Relaxed point defects in TiHfN2I2 (P2/c)

Each is one defect in a periodic cell, named by the atoms that it adds and removes. Nearby atoms may have rearranged, and its site needn't be the most stable one. Unless it was free, the lattice is the bulk crystal's, which may come from another functional.

N in place of one Hf atom (Hf7I16N17Ti8, charge +3), loosely relaxed in r2SCAN+rVV10:
48
Lattice="1.1282 0 -10.7234 -10.7992 0 -0.0383 -4.8355 9.2451 -5.3808" pbc="T T T"
Hf -6.657 8.336 -14.888
Hf -11.79 8.478 -14.761
I -10.445 6.257 -13.579
N -8.035 9.008 -13.508
I -5.943 6.018 -13.159
N -13.413 9.119 -13.152
Ti -4.605 8.063 -12.213
Ti -9.593 8.548 -12.173
I -2.761 6.321 -11.085
N -2.968 0.313 -10.802
I -5.489 3.078 -10.835
N -5.503 8.875 -10.804
N -8.382 0.28 -10.717
N -10.783 8.777 -10.618
I -10.918 3.053 -10.424
I -8.551 6.094 -10.401
Ti -9.993 0.671 -9.679
Hf -7.148 8.339 -9.464
Ti -4.393 0.806 -9.367
Hf -12.332 8.366 -9.354
N -0.425 0.022 -8.157
I -5.464 6.301 -8.182
N -14.048 9.08 -8.198
N -5.751 0.264 -8.095
N -8.614 8.986 -8.101
I -3.324 3.061 -7.999
I -11.64 6.218 -7.771
I -7.578 3.204 -7.566
Hf -2.011 0.843 -6.789
Ti -4.658 8.529 -6.809
N -8.515 0.291 -6.657
Ti -10.097 8.574 -6.74
I -8.759 6.241 -5.753
I -11.214 2.949 -5.7
N -8.556 0.594 -5.527
N -6.201 9.026 -5.53
N -3.427 0.281 -5.413
N -11.554 9.028 -5.417
I -6.096 3.136 -5.234
I -3.923 6.394 -4.955
Ti -4.94 0.649 -4.131
Ti -10.472 0.797 -3.971
I -3.719 3.177 -2.883
N -1.035 0.35 -2.756
N -6.416 0.325 -2.686
I -9.434 3.056 -2.644
Hf -7.955 0.926 -1.369
Hf -2.638 0.933 -1.446

N in place of one Hf atom (Hf7I16N17Ti8, charge -1), loosely relaxed in r2SCAN+rVV10:
48
Lattice="1.1282 0 -10.7234 -10.7992 0 -0.0383 -4.8355 9.2451 -5.3808" pbc="T T T"
Hf -6.613 8.393 -14.828
Hf -11.94 8.465 -14.687
I -5.153 6.132 -13.666
N -13.695 8.767 -13.604
N -8.067 8.987 -13.446
I -10.918 6.246 -13.197
Ti -4.291 8.384 -12.385
Ti -9.614 8.565 -12.131
I -8.081 6.228 -11.003
N -8.366 0.282 -10.791
N -2.967 0.284 -10.755
I -10.988 3.044 -10.752
N -5.471 9.026 -10.75
I -5.623 3.037 -10.688
I -3.152 6.346 -10.655
N -10.795 8.772 -10.585
Ti -9.802 0.686 -9.444
Hf -7.1 8.406 -9.447
Ti -4.453 0.732 -9.344
Hf -12.304 8.313 -9.328
I -8.653 2.88 -8.161
I -11.043 6.123 -8.208
N -14.024 9.01 -8.185
N -5.798 0.236 -8.075
N -0.543 0.238 -8.112
I -3.204 3.047 -8.113
N -8.597 8.931 -8.061
I -6.05 6.235 -7.842
Hf -2.01 0.863 -6.724
Ti -10.071 8.546 -6.703
Ti -4.663 8.546 -6.691
N -7.941 1.106 -6.198
I -3.28 6.285 -5.614
N -8.71 0.624 -5.492
N -3.454 0.305 -5.363
I -11.552 3.048 -5.37
N -6.158 8.944 -5.443
N -11.55 8.988 -5.393
I -6.055 2.924 -5.335
I -9.161 6.201 -5.282
Ti -4.933 0.681 -4.093
Ti -10.48 0.749 -3.953
I -9.135 3.037 -2.794
N -6.392 0.259 -2.651
N -1.022 0.347 -2.701
I -3.781 3.079 -2.698
Hf -7.934 0.847 -1.361
Hf -2.582 0.86 -1.36

N in place of one Hf atom (Hf7I16N17Ti8, charge -5), loosely relaxed in r2SCAN+rVV10:
48
Lattice="1.1282 0 -10.7234 -10.7992 0 -0.0383 -4.8355 9.2451 -5.3808" pbc="T T T"
Hf -6.47 8.527 -14.735
Hf -11.893 8.503 -14.639
N -13.716 8.883 -13.701
I -5.25 6.246 -13.492
I -10.519 6.232 -13.4
N -8.024 9.017 -13.421
N -13.192 7.878 -12.993
Ti -9.58 8.604 -12.122
Ti -3.986 8.644 -12.003
I -5.306 3.055 -10.934
N -8.331 0.351 -10.777
I -8.113 6.241 -10.809
N -2.931 0.335 -10.722
N -5.594 9.015 -10.708
N -10.794 8.741 -10.617
I -11.322 3.184 -10.525
I -3.224 6.231 -10.404
Hf -12.534 8.507 -9.537
Ti -4.388 0.727 -9.364
Ti -9.761 0.843 -9.37
Hf -7.112 8.5 -9.383
I -8.361 3.005 -8.36
N -5.751 0.282 -8.063
I -11.137 6.288 -8.14
N -14.03 9.038 -8.086
N -0.497 0.437 -8.048
N -8.628 9.039 -8.033
I -3.497 3.073 -7.819
I -6.037 6.314 -7.77
Ti -10.069 8.606 -6.752
Hf -1.966 0.875 -6.691
Ti -4.683 8.66 -6.654
I -11.287 3.085 -5.591
I -3.322 6.315 -5.512
I -8.955 6.315 -5.361
N -11.511 9.008 -5.384
N -6.147 9.09 -5.416
N -8.978 0.341 -5.336
N -3.495 0.343 -5.349
I -6.401 2.852 -5.134
Ti -10.366 0.748 -4.061
Ti -5.029 0.675 -4.124
I -3.481 3.145 -2.958
N -6.424 0.281 -2.682
N -1.029 0.362 -2.666
I -9.386 3.066 -2.498
Hf -7.934 0.844 -1.359
Hf -2.558 0.931 -1.339

N in place of one Hf atom (Hf7I16N17Ti8, charge +2, atomic moments summing to 0.8 μB), loosely relaxed in r2SCAN+rVV10:
48
Lattice="1.1282 0 -10.7234 -10.7992 0 -0.0383 -4.8355 9.2451 -5.3808" pbc="T T T"
Hf -6.637 8.349 -14.833
Hf -11.839 8.483 -14.747
I -10.443 6.274 -13.582
N -8.04 9.006 -13.479
N -13.461 9.06 -13.236
I -5.752 6.135 -13.141
Ti -9.605 8.563 -12.185
Ti -4.42 8.272 -12.137
I -2.702 6.238 -11.071
N -2.962 0.299 -10.778
I -5.528 3.062 -10.799
N -5.557 8.946 -10.77
N -8.383 0.273 -10.742
N -10.823 8.809 -10.646
I -8.547 6.11 -10.457
I -10.86 3.035 -10.415
Ti -9.961 0.654 -9.633
Hf -7.158 8.362 -9.457
Ti -4.398 0.793 -9.382
Hf -12.412 8.38 -9.444
I -5.506 6.296 -8.207
N -14.062 9.063 -8.194
N -0.435 0.112 -8.113
N -5.756 0.268 -8.104
N -8.625 8.989 -8.083
I -3.318 3.065 -8.013
I -11.593 6.268 -7.8
I -7.631 3.143 -7.478
N -8.361 0.419 -6.767
Hf -2.027 0.858 -6.761
Ti -4.664 8.539 -6.807
Ti -10.121 8.568 -6.743
I -11.243 2.987 -5.659
I -8.722 6.25 -5.7
N -8.87 0.175 -5.631
N -6.191 9.008 -5.489
N -3.461 0.292 -5.396
N -11.56 9.034 -5.414
I -6.064 3.135 -5.18
I -3.84 6.359 -5.062
Ti -4.979 0.635 -4.124
Ti -10.475 0.784 -4.009
I -3.733 3.171 -2.861
N -6.436 0.297 -2.698
N -1.034 0.351 -2.739
I -9.375 3.053 -2.688
Hf -7.963 0.903 -1.389
Hf -2.632 0.908 -1.419

N in place of one Hf atom (Hf7I16N17Ti8, charge -4, atomic moments summing to 0.7 μB), loosely relaxed in r2SCAN+rVV10:
48
Lattice="1.1282 0 -10.7234 -10.7992 0 -0.0383 -4.8355 9.2451 -5.3808" pbc="T T T"
Hf -11.862 8.498 -14.702
Hf -6.479 8.507 -14.748
N -13.622 8.972 -13.593
I -5.183 6.257 -13.52
I -10.519 6.218 -13.424
N -8.015 9.019 -13.429
N -13.157 7.936 -12.967
Ti -9.581 8.589 -12.123
Ti -4.06 8.645 -11.974
I -5.321 3.046 -10.929
N -8.333 0.333 -10.758
I -8.117 6.239 -10.847
N -2.927 0.324 -10.728
N -5.612 9.022 -10.712
N -10.81 8.751 -10.631
I -11.296 3.151 -10.498
I -3.257 6.234 -10.369
Hf -12.532 8.492 -9.522
Ti -4.378 0.733 -9.364
Ti -9.776 0.869 -9.386
Hf -7.127 8.486 -9.39
I -8.362 2.986 -8.359
N -5.747 0.262 -8.082
I -11.126 6.284 -8.146
N -14.039 9.042 -8.081
N -0.468 0.399 -8.042
N -8.633 9.044 -8.043
I -3.502 3.071 -7.83
I -6.062 6.316 -7.747
Ti -10.068 8.6 -6.764
Hf -1.984 0.887 -6.698
Ti -4.683 8.647 -6.665
I -11.289 3.084 -5.582
I -3.328 6.314 -5.531
N -3.502 0.347 -5.362
N -11.509 9.009 -5.4
N -6.129 9.113 -5.395
N -9.002 0.31 -5.341
I -8.958 6.303 -5.348
I -6.389 2.864 -5.113
Ti -5.033 0.686 -4.132
Ti -10.378 0.754 -4.045
I -3.482 3.152 -2.942
N -6.431 0.282 -2.688
N -1.033 0.345 -2.666
I -9.402 3.069 -2.516
Hf -7.933 0.856 -1.367
Hf -2.566 0.935 -1.346

N in place of one Ti atom (Hf8I16N17Ti7, charge +1), loosely relaxed in r2SCAN+rVV10:
48
Lattice="1.1282 0 -10.7234 -10.7992 0 -0.0383 -4.8355 9.2451 -5.3808" pbc="T T T"
Hf -6.516 8.368 -14.889
Hf -11.985 8.481 -14.909
I -5.072 6.229 -13.563
N -8.018 9.012 -13.459
N -13.685 9.038 -13.439
I -11.045 6.282 -13.237
Ti -9.537 8.569 -12.123
Ti -4.109 8.295 -11.781
I -8.215 6.249 -11.081
N -8.299 0.239 -10.864
N -2.975 0.309 -10.752
I -5.463 3.03 -10.819
N -10.948 9.043 -10.786
I -11.119 3.159 -10.744
N -5.583 8.908 -10.748
I -3.168 6.119 -10.434
Ti -4.377 0.74 -9.404
Hf -12.456 8.394 -9.423
Hf -7.095 8.382 -9.391
N -9.886 0.484 -8.535
I -8.561 3.091 -8.346
I -11.015 6.23 -8.214
N -14.012 9.01 -8.16
N -5.901 0.273 -8.081
N -8.639 9.014 -8.098
N -0.249 0.151 -7.999
I -3.321 3 -7.987
I -6.202 6.104 -7.935
Hf -1.994 0.823 -6.69
Hf -7.376 0.883 -6.728
Ti -10.094 8.559 -6.728
Ti -4.653 8.588 -6.614
I -3.37 6.245 -5.666
I -11.371 2.991 -5.571
N -6.272 8.809 -5.577
N -8.882 0.179 -5.429
N -3.496 0.308 -5.389
I -6.333 3.155 -5.416
N -11.528 8.994 -5.413
I -9.147 6.225 -5.231
Ti -10.349 0.728 -3.972
Ti -4.918 0.721 -4.011
I -3.759 3.101 -2.924
N -1.021 0.317 -2.753
N -6.395 0.289 -2.722
I -9.308 3.042 -2.69
Hf -7.948 0.883 -1.411
Hf -2.506 0.845 -1.34

N in place of one Ti atom (Hf8I16N17Ti7, charge -5), loosely relaxed in r2SCAN+rVV10:
48
Lattice="1.1282 0 -10.7234 -10.7992 0 -0.0383 -4.8355 9.2451 -5.3808" pbc="T T T"
Hf -12.113 8.441 -14.851
Hf -6.447 8.465 -14.77
N -13.849 7.81 -13.72
I -10.566 6.302 -13.601
N -8.104 9.024 -13.46
I -5.736 6.2 -13.144
N -13.209 8.858 -13.142
Ti -4.175 8.596 -12.264
Ti -9.578 8.647 -12.152
I -5.332 3.02 -10.974
I -2.842 6.255 -10.821
N -10.969 9.12 -10.789
N -2.982 0.299 -10.746
N -5.605 9.012 -10.74
I -8.653 6.331 -10.641
I -11.338 3.072 -10.532
Hf -12.558 8.519 -9.522
Ti -4.431 0.698 -9.423
Hf -7.11 8.497 -9.407
I -8.274 3.17 -8.315
I -5.808 6.255 -8.276
N -14.058 9.003 -8.173
N -5.85 0.37 -8.108
N -8.669 9.045 -8.087
N -0.551 0.277 -8.012
I -11.375 6.32 -7.978
I -3.513 3.053 -7.9
Hf -7.403 0.997 -6.769
Hf -1.994 0.876 -6.716
Ti -10.08 8.601 -6.74
Ti -4.731 8.571 -6.66
I -11.322 3.095 -5.63
I -3.525 6.171 -5.59
I -8.79 6.273 -5.599
N -6.304 8.758 -5.615
N -3.544 0.328 -5.388
N -8.921 0.485 -5.367
N -11.553 8.98 -5.435
I -6.411 3.139 -5.025
Ti -10.374 0.734 -4.109
Ti -4.994 0.767 -4.05
I -3.533 3.082 -3.026
N -6.436 0.309 -2.743
N -1.054 0.367 -2.725
I -9.485 3.048 -2.513
Hf -7.992 0.827 -1.407
Hf -2.523 0.862 -1.324
N -9.472 0.206 -0.154

N in place of one Ti atom (Hf8I16N17Ti7, charge -4, atomic moments summing to 0.7 μB), loosely relaxed in r2SCAN+rVV10:
48
Lattice="1.1282 0 -10.7234 -10.7992 0 -0.0383 -4.8355 9.2451 -5.3808" pbc="T T T"
Hf -12.036 8.446 -14.872
Hf -6.456 8.458 -14.766
N -13.86 7.861 -13.751
I -10.553 6.281 -13.578
N -8.111 9.028 -13.455
N -13.337 8.979 -13.291
I -5.76 6.196 -13.12
Ti -4.209 8.617 -12.179
Ti -9.582 8.629 -12.146
I -5.338 3.028 -10.973
I -2.834 6.248 -10.881
N -10.989 9.117 -10.808
N -2.974 0.306 -10.736
N -5.611 9.019 -10.716
I -8.655 6.322 -10.631
I -11.324 3.086 -10.532
Hf -12.551 8.498 -9.523
Ti -4.413 0.713 -9.426
Hf -7.112 8.484 -9.394
I -8.28 3.189 -8.318
I -5.784 6.238 -8.256
N -14.052 9.008 -8.184
N -5.876 0.338 -8.107
N -8.66 9.062 -8.079
N -0.544 0.25 -7.973
I -11.375 6.305 -8
I -3.524 3.056 -7.9
Hf -7.405 1.01 -6.767
Hf -2.013 0.876 -6.707
Ti -10.072 8.594 -6.746
Ti -4.722 8.557 -6.653
I -11.321 3.091 -5.629
I -3.499 6.16 -5.595
I -8.786 6.276 -5.603
N -6.284 8.767 -5.589
N -3.552 0.311 -5.382
N -8.932 0.42 -5.409
N -11.531 8.987 -5.44
I -6.42 3.127 -5.014
Ti -10.378 0.743 -4.073
Ti -4.986 0.771 -4.039
I -3.542 3.075 -3.035
N -6.43 0.294 -2.748
N -1.041 0.365 -2.714
I -9.486 3.058 -2.512
Hf -7.987 0.835 -1.419
Hf -2.509 0.871 -1.309
N -9.441 0.186 -0.159

I in place of one N atom (Hf8I17N15Ti8, charge +2), loosely relaxed in r2SCAN+rVV10:
48
Lattice="1.1282 0 -10.7234 -10.7992 0 -0.0383 -4.8355 9.2451 -5.3808" pbc="T T T"
Hf -12.097 8.321 -14.878
Hf -6.522 8.316 -14.784
I -10.464 6.385 -13.626
N -8.147 9.037 -13.509
N -13.413 9.002 -13.429
I -5.609 6.188 -13.124
Ti -4.246 8.414 -12.063
Ti -9.453 8.569 -11.956
I -5.213 3.032 -11.2
I -2.664 6.156 -11.06
I -10.858 2.942 -10.897
N -8.373 0.231 -10.773
N -5.627 8.917 -10.786
N -11.045 9.02 -10.844
I -8.669 6.208 -10.601
Ti -4.203 0.725 -9.701
Ti -9.839 0.721 -9.426
Hf -12.541 8.285 -9.393
Hf -7.115 8.289 -9.442
I -2.574 3.148 -8.382
I -5.599 6.107 -8.289
N -0.455 0.172 -8.053
N -14.025 8.909 -8.053
N -8.661 8.909 -8.122
I -5.655 2.047 -7.929
I -9.072 3.048 -7.947
I -11.52 6.201 -7.737
Hf -1.989 0.867 -6.769
Ti -10.058 8.419 -6.84
Ti -4.687 8.42 -6.721
Hf -7.711 0.902 -6.534
I -8.645 6.168 -5.67
N -3.519 0.257 -5.381
N -6.123 8.927 -5.382
N -9.047 0.14 -5.293
N -11.532 9 -5.311
I -11.575 2.931 -5.233
I -3.811 6.159 -5.197
I -6.572 3.018 -4.767
Ti -10.414 0.666 -3.995
Ti -5.039 0.725 -4.012
I -3.611 2.922 -2.94
N -1.029 0.09 -2.698
N -6.427 0.154 -2.707
I -9.385 2.939 -2.587
Hf -7.944 0.829 -1.36
Hf -2.493 0.791 -1.412
N -3.997 0.172 -0.123

I in place of one Hf atom (Hf7I17N16Ti8, charge +1), loosely relaxed in r2SCAN+rVV10:
48
Lattice="1.1282 0 -10.7234 -10.7992 0 -0.0383 -4.8355 9.2451 -5.3808" pbc="T T T"
Hf -11.915 8.36 -14.82
Hf -6.53 8.389 -14.78
I -10.405 6.214 -13.66
N -13.404 8.991 -13.4
N -8.079 8.998 -13.45
I -5.624 6.222 -13.114
Ti -9.474 8.495 -12.131
Ti -4.196 8.489 -12.064
I -10.73 3.025 -11.011
I -2.696 6.212 -11.003
N -11.049 8.997 -10.841
N -8.353 0.242 -10.749
N -2.958 0.268 -10.74
N -5.571 8.985 -10.741
I -8.652 6.235 -10.527
I -5.887 3.007 -10.449
Ti -9.808 0.752 -9.452
Ti -4.376 0.751 -9.435
Hf -12.53 8.355 -9.408
Hf -7.123 8.383 -9.407
I -2.93 3.01 -8.366
I -5.602 6.232 -8.244
N -5.857 0.25 -8.059
N -14.049 8.994 -8.098
N -8.641 9.008 -8.082
N -0.439 0.23 -8.042
I -9.062 3.105 -7.986
I -11.576 6.217 -7.739
I -7.397 0.901 -6.736
Hf -1.996 0.859 -6.708
Ti -10.09 8.522 -6.741
Ti -4.7 8.516 -6.729
I -8.642 6.244 -5.693
I -5.771 3.091 -5.5
N -3.531 0.235 -5.386
N -8.933 0.254 -5.403
N -11.526 9.004 -5.41
N -6.141 9.01 -5.388
I -11.839 3.007 -5.121
I -3.8 6.234 -5.136
Ti -10.385 0.743 -4.04
Ti -4.972 0.754 -4.012
I -8.903 3.003 -3.036
N -6.422 0.237 -2.73
N -1.026 0.26 -2.684
I -4.066 3.017 -2.482
Hf -7.958 0.858 -1.37
Hf -2.552 0.867 -1.357

I in place of one Ti atom (Hf8I17N16Ti7, charge +1), loosely relaxed in r2SCAN+rVV10:
48
Lattice="1.1282 0 -10.7234 -10.7992 0 -0.0383 -4.8355 9.2451 -5.3808" pbc="T T T"
Hf -6.611 8.34 -14.769
Hf -11.886 8.353 -14.816
I -5.041 6.214 -13.627
N -13.495 8.996 -13.499
N -8.086 8.971 -13.441
I -10.978 6.216 -13.16
Ti -9.541 8.511 -12.099
Ti -4.155 8.475 -11.983
I -8.105 6.217 -11.032
N -8.334 0.224 -10.792
I -11.171 3.23 -10.82
N -10.986 8.978 -10.782
N -2.948 0.243 -10.743
I -5.596 3.021 -10.707
N -5.585 8.969 -10.749
I -3.227 6.212 -10.527
Ti -4.414 0.725 -9.403
I -9.817 0.822 -9.418
Hf -12.494 8.372 -9.443
Hf -7.125 8.375 -9.407
I -11.01 6.219 -8.267
N -5.859 0.257 -8.074
I -3.264 3.017 -8.081
N -14.036 8.98 -8.111
N -8.632 8.978 -8.07
N -0.492 0.23 -8.019
I -8.494 3.238 -7.976
I -6.115 6.231 -7.743
Ti -10.079 8.507 -6.753
Ti -4.656 8.486 -6.812
Hf -7.382 0.876 -6.733
Hf -2.024 0.857 -6.709
I -3.224 6.199 -5.686
N -8.926 0.236 -5.411
N -3.537 0.244 -5.372
I -11.568 3.013 -5.356
N -11.53 8.984 -5.415
N -6.116 8.995 -5.358
I -6.147 2.997 -5.299
I -9.208 6.193 -5.202
Ti -10.381 0.732 -4.058
Ti -4.972 0.711 -4.048
I -9.207 3.017 -2.759
I -3.791 2.996 -2.795
N -6.419 0.242 -2.713
N -1.018 0.251 -2.693
Hf -7.92 0.862 -1.39
Hf -2.569 0.876 -1.355

I in place of one Ti atom (Hf8I17N16Ti7, charge -1), loosely relaxed in r2SCAN+rVV10:
48
Lattice="1.1282 0 -10.7234 -10.7992 0 -0.0383 -4.8355 9.2451 -5.3808" pbc="T T T"
Hf -6.544 8.331 -14.867
Hf -12.015 8.437 -14.815
I -10.46 6.228 -13.69
N -8.09 8.96 -13.452
N -13.499 9.21 -13.407
I -5.721 6.208 -13.091
Ti -9.549 8.495 -12.155
Ti -4.102 8.523 -11.981
I -2.674 6.281 -11.184
I -5.095 2.958 -11.094
N -2.992 0.223 -10.753
N -10.972 9.001 -10.772
N -5.572 8.993 -10.764
I -0.829 3.235 -10.523
I -8.692 6.21 -10.525
Ti -4.41 0.679 -9.438
Hf -12.512 8.384 -9.438
Hf -7.075 8.379 -9.423
I -9.928 1.462 -8.804
I -7.607 3.329 -8.382
I -5.478 6.27 -8.337
N -14.019 9.038 -8.164
N -0.544 0.162 -8.061
N -8.638 8.936 -8.081
N -5.874 0.229 -8.049
I -3.569 3.009 -7.756
I -11.694 6.186 -7.784
Hf -2.059 0.836 -6.702
Hf -7.322 0.931 -6.678
Ti -10.089 8.486 -6.742
Ti -4.72 8.537 -6.622
I -8.705 6.165 -5.754
I -11.237 3.019 -5.597
N -6.284 8.84 -5.576
N -3.525 0.2 -5.383
N -8.905 0.252 -5.4
N -11.534 8.969 -5.377
I -3.919 6.245 -5.061
I -6.525 2.995 -4.847
Ti -10.361 0.739 -3.992
Ti -4.963 0.665 -4.034
I -3.461 2.978 -3.144
N -6.399 0.17 -2.709
N -1.041 0.31 -2.75
I -9.557 3.026 -2.354
Hf -7.956 0.832 -1.393
Hf -2.56 0.821 -1.387
N -9.396 0.133 -0.157

I in place of one Ti atom (Hf8I17N16Ti7, charge -3), loosely relaxed in r2SCAN+rVV10:
48
Lattice="1.1282 0 -10.7234 -10.7992 0 -0.0383 -4.8355 9.2451 -5.3808" pbc="T T T"
Hf -6.515 8.34 -14.833
Hf -12.071 8.457 -14.801
I -10.475 6.288 -13.662
N -8.072 9.005 -13.46
N -13.346 8.848 -13.251
N -5.328 9.121 -13.273
I -5.596 6.11 -13.193
Ti -9.533 8.552 -12.146
Ti -3.947 8.47 -12.013
I -11.19 3.543 -11.148
I -5.208 2.982 -10.984
I -2.789 6.216 -10.921
N -8.318 0.186 -10.849
N -2.989 0.274 -10.751
N -10.94 8.983 -10.784
N -5.536 9.007 -10.67
I -8.529 6.258 -10.592
Ti -4.419 0.7 -9.418
Hf -12.491 8.42 -9.437
Hf -7.033 8.43 -9.369
I -0.196 1.689 -8.92
I -7.927 3.207 -8.302
I -5.62 6.231 -8.243
N -5.839 0.275 -8.074
N -14.007 8.98 -8.141
N -8.611 8.984 -8.053
I -11.537 6.187 -7.869
I -3.587 3.02 -7.748
Hf -7.372 0.874 -6.754
Hf -1.982 0.79 -6.677
Ti -10.073 8.54 -6.717
Ti -4.717 8.538 -6.623
I -8.756 6.189 -5.653
N -6.329 8.66 -5.649
I -11.316 3.029 -5.495
N -3.489 0.229 -5.37
N -8.87 0.323 -5.355
N -11.531 8.977 -5.396
I -3.765 6.207 -5.16
I -6.467 2.993 -4.987
Ti -10.338 0.724 -4.012
Ti -4.95 0.678 -4.043
I -3.582 2.968 -3.115
N -6.387 0.218 -2.711
N -1.004 0.373 -2.685
I -9.313 3.039 -2.534
Hf -7.966 0.81 -1.378
Hf -2.526 0.83 -1.334

I in place of one Ti atom (Hf8I17N16Ti7, charge -2, atomic moments summing to 0.7 μB), loosely relaxed in r2SCAN+rVV10:
48
Lattice="1.1282 0 -10.7234 -10.7992 0 -0.0383 -4.8355 9.2451 -5.3808" pbc="T T T"
Hf -6.547 8.316 -14.868
Hf -12.054 8.447 -14.791
I -10.493 6.253 -13.638
N -8.075 8.967 -13.464
N -5.357 9.228 -13.364
N -13.351 8.848 -13.253
I -5.605 6.15 -13.17
Ti -9.529 8.534 -12.172
Ti -3.982 8.474 -12.027
I -11.324 3.434 -11.067
I -5.218 2.981 -10.991
I -2.805 6.226 -10.94
N -8.303 0.193 -10.833
N -2.988 0.248 -10.76
N -10.965 8.959 -10.782
N -5.555 8.997 -10.712
I -8.585 6.225 -10.613
Ti -4.417 0.688 -9.445
Hf -12.523 8.408 -9.428
Hf -7.057 8.402 -9.405
I -10.434 1.697 -8.739
I -7.848 3.333 -8.315
I -5.584 6.255 -8.239
N -5.834 0.287 -8.072
N -8.645 8.941 -8.088
N -14.036 8.989 -8.13
I -3.422 3.022 -7.884
I -11.557 6.183 -7.841
Hf -7.36 0.845 -6.722
Hf -2 0.798 -6.686
Ti -10.096 8.513 -6.745
Ti -4.716 8.573 -6.592
I -8.742 6.16 -5.675
N -6.306 8.838 -5.561
N -3.511 0.23 -5.392
N -8.897 0.308 -5.355
I -11.386 3.039 -5.418
N -11.53 8.966 -5.396
I -3.824 6.231 -5.163
I -6.422 2.994 -5.015
Ti -4.971 0.655 -4.06
Ti -10.37 0.722 -4.011
I -3.623 2.979 -3.083
N -6.406 0.211 -2.713
N -1.038 0.33 -2.712
I -9.357 3.039 -2.501
Hf -7.971 0.813 -1.376
Hf -2.562 0.82 -1.383

Hf in place of one N atom (Hf9I16N15Ti8, charge +1), loosely relaxed in r2SCAN+rVV10:
48
Lattice="1.1282 0 -10.7234 -10.7992 0 -0.0383 -4.8355 9.2451 -5.3808" pbc="T T T"
Hf -12.034 8.32 -14.839
Hf -6.635 8.397 -14.695
I -5.122 6.217 -13.531
N -13.45 8.923 -13.409
N -8.166 8.958 -13.273
I -10.944 6.254 -13.136
Ti -4.178 8.467 -11.997
Ti -9.479 8.378 -11.885
I -8.128 6.162 -10.908
I -10.673 2.989 -10.843
N -11.027 8.939 -10.769
N -8.455 0.172 -10.698
N -2.989 0.399 -10.611
N -5.633 8.874 -10.636
I -5.85 3.126 -10.479
I -3.225 6.213 -10.521
Ti -9.856 0.655 -9.321
Hf -12.502 8.373 -9.336
Hf -4.448 0.845 -9.211
Hf -7.196 8.388 -9.241
I -11.052 6.145 -8.257
I -2.918 3.074 -8.203
N -14.134 8.882 -8.051
N -0.502 0.212 -7.942
N -8.762 9.149 -7.89
I -8.861 2.971 -7.821
I -6.21 6.178 -7.695
Ti -10.163 8.226 -6.653
Ti -4.786 8.44 -6.655
Hf -7.499 0.772 -6.639
Hf -2.01 0.783 -6.581
I -5.887 2.95 -5.556
I -3.278 6.147 -5.604
N -11.604 9.132 -5.352
N -8.966 0.243 -5.343
N -6.193 8.925 -5.275
N -3.542 0.181 -5.237
I -11.751 2.933 -5.063
I -9.21 6.169 -5.076
Ti -10.428 0.615 -3.995
Ti -5.045 0.723 -4.043
I -8.978 2.997 -2.952
N -1.076 0.219 -2.586
N -6.531 0.336 -2.648
I -3.819 3.217 -2.554
Hf -8.178 0.83 -1.37
Ti -5.346 1.365 -1.327
Hf -2.491 0.876 -1.207

Hf in place of one N atom (Hf9I16N15Ti8, charge +5), loosely relaxed in r2SCAN+rVV10:
48
Lattice="1.1282 0 -10.7234 -10.7992 0 -0.0383 -4.8355 9.2451 -5.3808" pbc="T T T"
Hf -12.049 8.306 -14.87
Hf -6.58 8.307 -14.726
I -5.055 6.174 -13.574
N -13.423 8.994 -13.449
N -8.195 9.046 -13.434
I -10.902 6.326 -13.192
Ti -4.121 8.432 -12.088
Ti -9.411 8.459 -11.952
I -8.115 6.151 -11.026
I -5.404 3.146 -10.85
N -8.397 0.233 -10.788
N -5.558 8.909 -10.755
N -10.961 9.006 -10.826
N -2.945 0.25 -10.741
I -11.091 2.931 -10.637
I -3.146 6.197 -10.584
Ti -9.914 0.631 -9.474
Ti -4.298 0.713 -9.528
Hf -7.08 8.294 -9.451
Hf -12.46 8.316 -9.415
I -8.611 3.086 -8.251
I -11.006 6.173 -8.221
Hf -5.854 3.406 -8.068
N -13.996 8.91 -8.077
N -8.636 8.86 -8.052
N -0.477 0.189 -8.04
I -3.108 3.211 -8.026
I -6.298 6.089 -7.653
Hf -1.917 0.812 -6.658
Ti -10.104 8.444 -6.737
Ti -4.609 8.461 -6.687
Hf -7.506 0.799 -6.628
I -3.308 6.163 -5.643
N -8.922 0.216 -5.362
I -11.386 2.953 -5.435
N -6.16 8.855 -5.359
N -3.464 0.203 -5.319
I -6.298 3.118 -5.278
N -11.561 9.027 -5.279
I -9.222 6.194 -5.165
Ti -10.369 0.648 -4.019
Ti -4.887 0.644 -3.933
I -3.675 2.913 -2.866
N -0.997 0.103 -2.68
N -6.4 0.218 -2.669
I -9.28 2.97 -2.667
Hf -7.981 0.823 -1.401
Hf -2.508 0.754 -1.363

Hf in place of one N atom (Hf9I16N15Ti8, charge +2, atomic moments summing to 0.8 μB), loosely relaxed in r2SCAN+rVV10:
48
Lattice="1.1282 0 -10.7234 -10.7992 0 -0.0383 -4.8355 9.2451 -5.3808" pbc="T T T"
Hf -12.025 8.311 -14.833
Hf -6.622 8.385 -14.69
I -5.117 6.212 -13.526
N -13.448 8.931 -13.409
N -8.165 8.957 -13.278
I -10.94 6.24 -13.125
Ti -4.183 8.455 -11.995
Ti -9.479 8.354 -11.902
I -8.129 6.154 -10.913
I -10.699 2.997 -10.831
N -11.02 8.935 -10.758
N -8.463 0.164 -10.701
N -2.99 0.412 -10.612
N -5.628 8.885 -10.635
I -5.825 3.139 -10.493
I -3.227 6.204 -10.525
Ti -9.846 0.669 -9.318
Hf -12.515 8.355 -9.34
Hf -4.439 0.851 -9.2
Hf -7.193 8.374 -9.249
I -11.059 6.144 -8.255
I -2.932 3.077 -8.182
N -14.129 8.883 -8.045
N -0.498 0.211 -7.943
N -8.764 9.156 -7.901
I -8.849 2.974 -7.827
I -6.212 6.166 -7.693
Ti -10.16 8.228 -6.662
Ti -4.781 8.414 -6.655
Hf -7.504 0.783 -6.634
Hf -2.007 0.8 -6.586
I -3.276 6.149 -5.604
I -5.9 2.948 -5.541
N -11.606 9.146 -5.351
N -8.965 0.239 -5.335
N -6.2 8.926 -5.283
N -3.547 0.179 -5.244
I -11.739 2.942 -5.062
I -9.216 6.171 -5.08
Ti -5.04 0.724 -4.079
Ti -10.428 0.639 -3.994
I -9.003 3.005 -2.938
N -6.529 0.342 -2.656
N -1.07 0.206 -2.586
I -3.829 3.222 -2.545
Hf -8.192 0.835 -1.361
Ti -5.35 1.377 -1.328
Hf -2.47 0.876 -1.21
